Relaxed crystal structures

Sr2CrWO6 (I4/mmm), relaxed in r2SCAN+U:
{"group": "I4/mmm", "cell": {"a": 5.614, "c": 7.72}, "sites": [["Sr", "4d", 0, 0.5, 0.25], ["Cr", "2a", 0, 0, 0], ["W", "2b", 0, 0, 0.5], ["O", "4e", 0, 0, 0.2539], ["O", "8h", 0.2483, 0.2483, 0]]}

Sr16CuCr7W8O48 (P-1), relaxed in r2SCAN+U:
{"group": "P-1", "cell": {"a": 11.109, "b": 11.118, "c": 11.112, "alpha": 60.12, "beta": 60.24, "gamma": 60.34}, "sites": [["Cu", "1a", 0, 0, 0], ["Cr", "1b", 0, 0, 0.5], ["Cr", "1c", 0, 0.5, 0], ["Cr", "1d", 0.5, 0, 0], ["Cr", "1e", 0.5, 0.5, 0], ["Cr", "1f", 0.5, 0, 0.5], ["Cr", "1g", 0, 0.5, 0.5], ["Cr", "1h", 0.5, 0.5, 0.5], ["W", "2i", 0.7495, 0.2499, 0.2509], ["W", "2i", 0.2507, 0.7502, 0.2495], ["W", "2i", 0.249, 0.2506, 0.7501], ["W", "2i", 0.2497, 0.2497, 0.25], ["Sr", "2i", 0.1233, 0.1224, 0.1266], ["Sr", "2i", 0.1238, 0.1264, 0.6213], ["Sr", "2i", 0.1321, 0.6198, 0.1253], ["Sr", "2i", 0.6204, 0.1295, 0.1287], ["Sr", "2i", 0.6243, 0.6258, 0.1209], ["Sr", "2i", 0.6286, 0.1208, 0.6259], ["Sr", "2i", 0.1208, 0.6289, 0.627], ["Sr", "2i", 0.6253, 0.6234, 0.6271], ["O", "2i", 0.8614, 0.1106, 0.1569], ["O", "2i", 0.1602, 0.874, 0.107], ["O", "2i", 0.1032, 0.1645, 0.8626], ["O", "2i", 0.88, 0.1125, 0.6356], ["O", "2i", 0.1414, 0.8739, 0.6056], ["O", "2i", 0.117, 0.1387, 0.3681], ["O", "2i", 0.8592, 0.6138, 0.1416], ["O", "2i", 0.1337, 0.3833, 0.1148], ["O", "2i", 0.1048, 0.6435, 0.877], ["O", "2i", 0.3731, 0.1187, 0.13], ["O", "2i", 0.6435, 0.883, 0.1136], ["O", "2i", 0.6027, 0.1437, 0.8638], ["O", "2i", 0.3812, 0.6096, 0.1376], ["O", "2i", 0.639, 0.3771, 0.1089], ["O", "2i", 0.6168, 0.6392, 0.8684], ["O", "2i", 0.3623, 0.1165, 0.6403], ["O", "2i", 0.6347, 0.883, 0.6142], ["O", "2i", 0.6006, 0.1461, 0.3802], ["O", "2i", 0.8736, 0.6181, 0.6307], ["O", "2i", 0.1457, 0.3858, 0.6094], ["O", "2i", 0.107, 0.6415, 0.3671], ["O", "2i", 0.3717, 0.6093, 0.6421], ["O", "2i", 0.6445, 0.3791, 0.6072], ["O", "2i", 0.605, 0.6472, 0.3721]]}

Sr16PdCr7W8O48 (P-1), relaxed in r2SCAN+U:
{"group": "P-1", "cell": {"a": 11.128, "b": 11.146, "c": 11.12, "alpha": 60.37, "beta": 60.43, "gamma": 60.29}, "sites": [["Pd", "1a", 0, 0, 0], ["Cr", "1b", 0, 0, 0.5], ["Cr", "1c", 0, 0.5, 0], ["Cr", "1d", 0.5, 0, 0], ["Cr", "1e", 0.5, 0.5, 0], ["Cr", "1f", 0.5, 0, 0.5], ["Cr", "1g", 0, 0.5, 0.5], ["Cr", "1h", 0.5, 0.5, 0.5], ["W", "2i", 0.7491, 0.2506, 0.2519], ["W", "2i", 0.2514, 0.7493, 0.2505], ["W", "2i", 0.2513, 0.2552, 0.7462], ["W", "2i", 0.2495, 0.2493, 0.2501], ["Sr", "2i", 0.1234, 0.1227, 0.1271], ["Sr", "2i", 0.1261, 0.1299, 0.6188], ["Sr", "2i", 0.1375, 0.6144, 0.1251], ["Sr", "2i", 0.616, 0.1289, 0.1323], ["Sr", "2i", 0.6239, 0.6274, 0.1201], ["Sr", "2i", 0.6299, 0.1197, 0.6252], ["Sr", "2i", 0.119, 0.6297, 0.6268], ["Sr", "2i", 0.6225, 0.6241, 0.6288], ["O", "2i", 0.8618, 0.1059, 0.1646], ["O", "2i", 0.1703, 0.8733, 0.1013], ["O", "2i", 0.0979, 0.1869, 0.8439], ["O", "2i", 0.8845, 0.1112, 0.6372], ["O", "2i", 0.141, 0.8667, 0.6057], ["O", "2i", 0.122, 0.1339, 0.3693], ["O", "2i", 0.8548, 0.608, 0.1469], ["O", "2i", 0.1322, 0.378, 0.1165], ["O", "2i", 0.1056, 0.6432, 0.8834], ["O", "2i", 0.3768, 0.1184, 0.1301], ["O", "2i", 0.6487, 0.8823, 0.1105], ["O", "2i", 0.6018, 0.1443, 0.8596], ["O", "2i", 0.3849, 0.6074, 0.1395], ["O", "2i", 0.6379, 0.3707, 0.1105], ["O", "2i", 0.621, 0.6354, 0.8701], ["O", "2i", 0.3642, 0.1161, 0.6409], ["O", "2i", 0.6327, 0.8781, 0.6161], ["O", "2i", 0.6036, 0.1433, 0.3843], ["O", "2i", 0.8769, 0.6184, 0.6308], ["O", "2i", 0.1556, 0.3936, 0.5974], ["O", "2i", 0.1055, 0.644, 0.3616], ["O", "2i", 0.3726, 0.6061, 0.6461], ["O", "2i", 0.6483, 0.3781, 0.6042], ["O", "2i", 0.5992, 0.6485, 0.3737]]}

Sr16Cr7W8SbO48 (P1), relaxed in r2SCAN+U:
{"group": "P1", "cell": {"a": 11.093, "b": 11.107, "c": 11.166, "alpha": 60.46, "beta": 60.62, "gamma": 61.12}, "sites": [["Sb", "1a", -0.0009, -0.0011, 0.0007], ["Cr", "1a", -0.0003, 0.0004, 0.5021], ["Cr", "1a", 0.0005, 0.5017, -0.0005], ["Cr", "1a", 0.5015, 0.0002, -0.0001], ["Cr", "1a", 0.5001, 0.5002, -0.0027], ["Cr", "1a", 0.5013, -0.0024, 0.4991], ["Cr", "1a", -0.0031, 0.4993, 0.501], ["Cr", "1a", 0.4995, 0.4996, 0.4991], ["W", "1a", 0.7491, 0.2523, 0.2523], ["W", "1a", 0.2559, 0.7479, 0.7445], ["W", "1a", 0.2519, 0.7482, 0.2523], ["W", "1a", 0.7447, 0.2558, 0.7477], ["W", "1a", 0.2524, 0.2526, 0.7485], ["W", "1a", 0.7484, 0.7451, 0.2555], ["W", "1a", 0.2498, 0.2497, 0.2499], ["W", "1a", 0.75, 0.7499, 0.7503], ["Sr", "1a", 0.125, 0.1257, 0.1266], ["Sr", "1a", 0.8699, 0.8695, 0.8735], ["Sr", "1a", 0.1314, 0.135, 0.6105], ["Sr", "1a", 0.87, 0.8697, 0.3876], ["Sr", "1a", 0.1371, 0.6093, 0.1267], ["Sr", "1a", 0.8679, 0.3869, 0.8705], ["Sr", "1a", 0.6091, 0.1278, 0.1364], ["Sr", "1a", 0.3879, 0.8711, 0.8648], ["Sr", "1a", 0.6266, 0.625, 0.122], ["Sr", "1a", 0.3736, 0.3733, 0.8782], ["Sr", "1a", 0.6262, 0.1211, 0.6269], ["Sr", "1a", 0.3722, 0.8784, 0.3761], ["Sr", "1a", 0.1208, 0.6271, 0.6291], ["Sr", "1a", 0.8787, 0.3762, 0.3723], ["Sr", "1a", 0.625, 0.6261, 0.6229], ["Sr", "1a", 0.3786, 0.3761, 0.3763], ["O", "1a", 0.8809, 0.0921, 0.1603], ["O", "1a", 0.1694, 0.9007, 0.816], ["O", "1a", 0.1612, 0.8802, 0.0915], ["O", "1a", 0.8134, 0.1656, 0.9029], ["O", "1a", 0.09, 0.162, 0.8805], ["O", "1a", 0.9057, 0.8117, 0.1717], ["O", "1a", 0.8834, 0.1063, 0.648], ["O", "1a", 0.1165, 0.8925, 0.3594], ["O", "1a", 0.1415, 0.8664, 0.6067], ["O", "1a", 0.8566, 0.1362, 0.3965], ["O", "1a", 0.1193, 0.1365, 0.3737], ["O", "1a", 0.8799, 0.8653, 0.6294], ["O", "1a", 0.8625, 0.6047, 0.1436], ["O", "1a", 0.1367, 0.395, 0.8566], ["O", "1a", 0.132, 0.3753, 0.1167], ["O", "1a", 0.8662, 0.6234, 0.8849], ["O", "1a", 0.1046, 0.6482, 0.8851], ["O", "1a", 0.8881, 0.3546, 0.1211], ["O", "1a", 0.3729, 0.115, 0.1334], ["O", "1a", 0.6225, 0.8838, 0.8679], ["O", "1a", 0.6475, 0.8855, 0.1056], ["O", "1a", 0.3534, 0.1195, 0.888], ["O", "1a", 0.6014, 0.1448, 0.8631], ["O", "1a", 0.3909, 0.8534, 0.1388], ["O", "1a", 0.3826, 0.607, 0.1425], ["O", "1a", 0.6037, 0.4067, 0.8492], ["O", "1a", 0.6418, 0.3666, 0.1068], ["O", "1a", 0.3595, 0.6314, 0.891], ["O", "1a", 0.6208, 0.6353, 0.8726], ["O", "1a", 0.3796, 0.3642, 0.1266], ["O", "1a", 0.3675, 0.1092, 0.6401], ["O", "1a", 0.635, 0.894, 0.356], ["O", "1a", 0.6344, 0.8784, 0.6159], ["O", "1a", 0.3689, 0.1257, 0.3818], ["O", "1a", 0.6139, 0.1448, 0.3769], ["O", "1a", 0.4078, 0.8493, 0.6017], ["O", "1a", 0.8798, 0.6172, 0.6325], ["O", "1a", 0.1283, 0.3838, 0.3674], ["O", "1a", 0.1465, 0.3794, 0.6126], ["O", "1a", 0.8488, 0.5998, 0.4087], ["O", "1a", 0.1111, 0.6465, 0.3624], ["O", "1a", 0.896, 0.3556, 0.6345], ["O", "1a", 0.3721, 0.6033, 0.6479], ["O", "1a", 0.6238, 0.4004, 0.3511], ["O", "1a", 0.6489, 0.3756, 0.602], ["O", "1a", 0.3503, 0.6216, 0.4016], ["O", "1a", 0.5999, 0.6502, 0.3728], ["O", "1a", 0.4032, 0.3498, 0.6225]]}

Sr16BeCr7W8O48 (C2), relaxed in r2SCAN+U:
{"group": "C2", "cell": {"a": 15.543, "b": 15.93, "c": 11.002, "beta": 134.92}, "sites": [["Sr", "4c", 0.0002, 0, 0.2467], ["Sr", "4c", 0.0013, 0.2456, 0.2498], ["Sr", "4c", 0.0011, 0.4979, 0.7507], ["Sr", "4c", 0.0029, 0.7436, 0.7501], ["Sr", "4c", 0.2451, 0.9992, 0.245], ["Sr", "4c", 0.2468, 0.2426, 0.7479], ["Sr", "4c", 0.2481, 0.2465, 0.2492], ["Sr", "4c", 0.2488, 0.9989, 0.7498], ["Be", "2a", 0, 0.1448, 0], ["Cr", "2a", 0, 0.6202, 0], ["Cr", "2b", 0, 0.1214, 0.5], ["Cr", "2b", 0, 0.6213, 0.5], ["Cr", "4c", 0.2497, 0.3713, 0.9994], ["Cr", "4c", 0.2499, 0.8712, 0.4995], ["W", "2a", 0, 0.3727, 0], ["W", "2a", 0, 0.8684, 0], ["W", "2b", 0, 0.3719, 0.5], ["W", "2b", 0, 0.8721, 0.5], ["W", "4c", 0.2444, 0.1217, 0.0007], ["W", "4c", 0.2488, 0.1217, 0.4966], ["O", "2a", 0, 0.2466, 0], ["O", "2a", 0, 0.4974, 0], ["O", "2a", 0, 0.7454, 0], ["O", "2a", 0, 0.9844, 0], ["O", "2b", 0, 0.2461, 0.5], ["O", "2b", 0, 0.497, 0.5], ["O", "2b", 0, 0.7463, 0.5], ["O", "2b", 0, 0.9972, 0.5], ["O", "4c", 0.1061, 0.8678, 0.2445], ["O", "4c", 0.1076, 0.1224, 0.9849], ["O", "4c", 0.1087, 0.3714, 0.7519], ["O", "4c", 0.1101, 0.8719, 0.7524], ["O", "4c", 0.1111, 0.372, 0.2533], ["O", "4c", 0.1113, 0.6213, 0.4758], ["O", "4c", 0.1166, 0.1215, 0.4859], ["O", "4c", 0.1179, 0.6211, 0.9823], ["O", "4c", 0.1327, 0.1213, 0.7559], ["O", "4c", 0.1364, 0.1243, 0.2562], ["O", "4c", 0.1364, 0.6204, 0.2545], ["O", "4c", 0.1372, 0.3739, 0.0302], ["O", "4c", 0.1372, 0.8719, 0.5294], ["O", "4c", 0.1391, 0.3713, 0.5334], ["O", "4c", 0.1395, 0.6217, 0.7545], ["O", "4c", 0.1391, 0.8659, 0.0332], ["O", "4c", 0.2454, 0.2469, 0.0004], ["O", "4c", 0.2451, 0.9961, 0.0011], ["O", "4c", 0.2467, 0.9956, 0.4932], ["O", "4c", 0.248, 0.7474, 0.4969]]}

Sr16MnCr7W8O48 (I4/m), relaxed in r2SCAN+U:
{"group": "I4/m", "cell": {"a": 11.118, "c": 15.819}, "sites": [["Mn", "2a", 0, 0, 0], ["Cr", "2b", 0, 0, 0.5], ["Cr", "4c", 0, 0.5, 0], ["Cr", "8f", 0.25, 0.25, 0.25], ["W", "4e", 0, 0, 0.2515], ["W", "8h", 0.2505, 0.2513, 0], ["W", "4d", 0, 0.5, 0.25], ["Sr", "16i", 0.2513, 0.0012, 0.1268], ["Sr", "16i", 0.2512, 0.0004, 0.374], ["O", "4e", 0, 0, 0.1324], ["O", "4e", 0, 0, 0.3747], ["O", "8g", 0, 0.5, 0.1283], ["O", "16i", 0.2512, 0.2504, 0.1258], ["O", "8h", 0.1514, 0.8862, 0], ["O", "8h", 0.3608, 0.6123, 0], ["O", "8h", 0.3945, 0.8585, 0], ["O", "8h", 0.1093, 0.6398, 0], ["O", "16i", 0.1106, 0.859, 0.2514], ["O", "16i", 0.3618, 0.8916, 0.2498]]}

Sr2CrWO6 (C2/m), relaxed in HSE06:
{"group": "C2/m", "cell": {"a": 9.497, "b": 5.568, "c": 5.505, "beta": 124.41}, "sites": [["Sr", "4i", 0.2515, 0, 0.7515], ["Cr", "2a", 0, 0, 0], ["W", "2d", 0, 0.5, 0.5], ["O", "4i", 0.2506, 0, 0.2745], ["O", "8j", 0.0146, 0.2501, 0.7615]]}

Sr16Cr7SnW8O48 (R3), relaxed in r2SCAN+U:
{"group": "R3", "cell": {"a": 11.262, "c": 26.98}, "sites": [["Sn", "3a", 0, 0, -0.0051], ["Cr", "9b", 0.8324, 0.6653, 0.1673], ["Cr", "9b", 0.1669, 0.3353, 0.3328], ["Cr", "3a", 0, 0, 0.4996], ["W", "9b", 0.6652, 0.8326, 0.084], ["W", "9b", 0.3398, 0.1719, 0.9167], ["W", "3a", 0, 0, 0.2497], ["W", "3a", 0, 0, 0.7499], ["Sr", "3a", 0, 0, 0.1244], ["Sr", "3a", 0, 0, 0.8691], ["Sr", "9b", 0.8355, 0.6788, 0.2924], ["Sr", "9b", 0.162, 0.3228, 0.7104], ["Sr", "9b", 0.1683, 0.3371, 0.4576], ["Sr", "9b", 0.8343, 0.666, 0.5412], ["Sr", "3a", 0, 0, 0.6254], ["Sr", "3a", 0, 0, 0.3764], ["O", "9b", 0.8293, 0.8835, 0.0468], ["O", "9b", 0.2131, 0.1499, 0.9645], ["O", "9b", 0.3381, 0.8977, 0.5466], ["O", "9b", 0.6613, 0.0985, 0.4564], ["O", "9b", 0.6048, 0.9335, 0.5386], ["O", "9b", 0.3924, 0.065, 0.4626], ["O", "9b", 0.9092, 0.8382, 0.2094], ["O", "9b", 0.0931, 0.1668, 0.7913], ["O", "9b", 0.0047, 0.2325, 0.3776], ["O", "9b", 0.9803, 0.7703, 0.6189], ["O", "9b", 0.2698, 0.2646, 0.3727], ["O", "9b", 0.7297, 0.733, 0.6275], ["O", "9b", 0.9069, 0.8322, 0.7101], ["O", "9b", 0.0895, 0.1611, 0.2908], ["O", "9b", 0.8322, 0.8939, 0.5403], ["O", "9b", 0.1668, 0.106, 0.457]]}
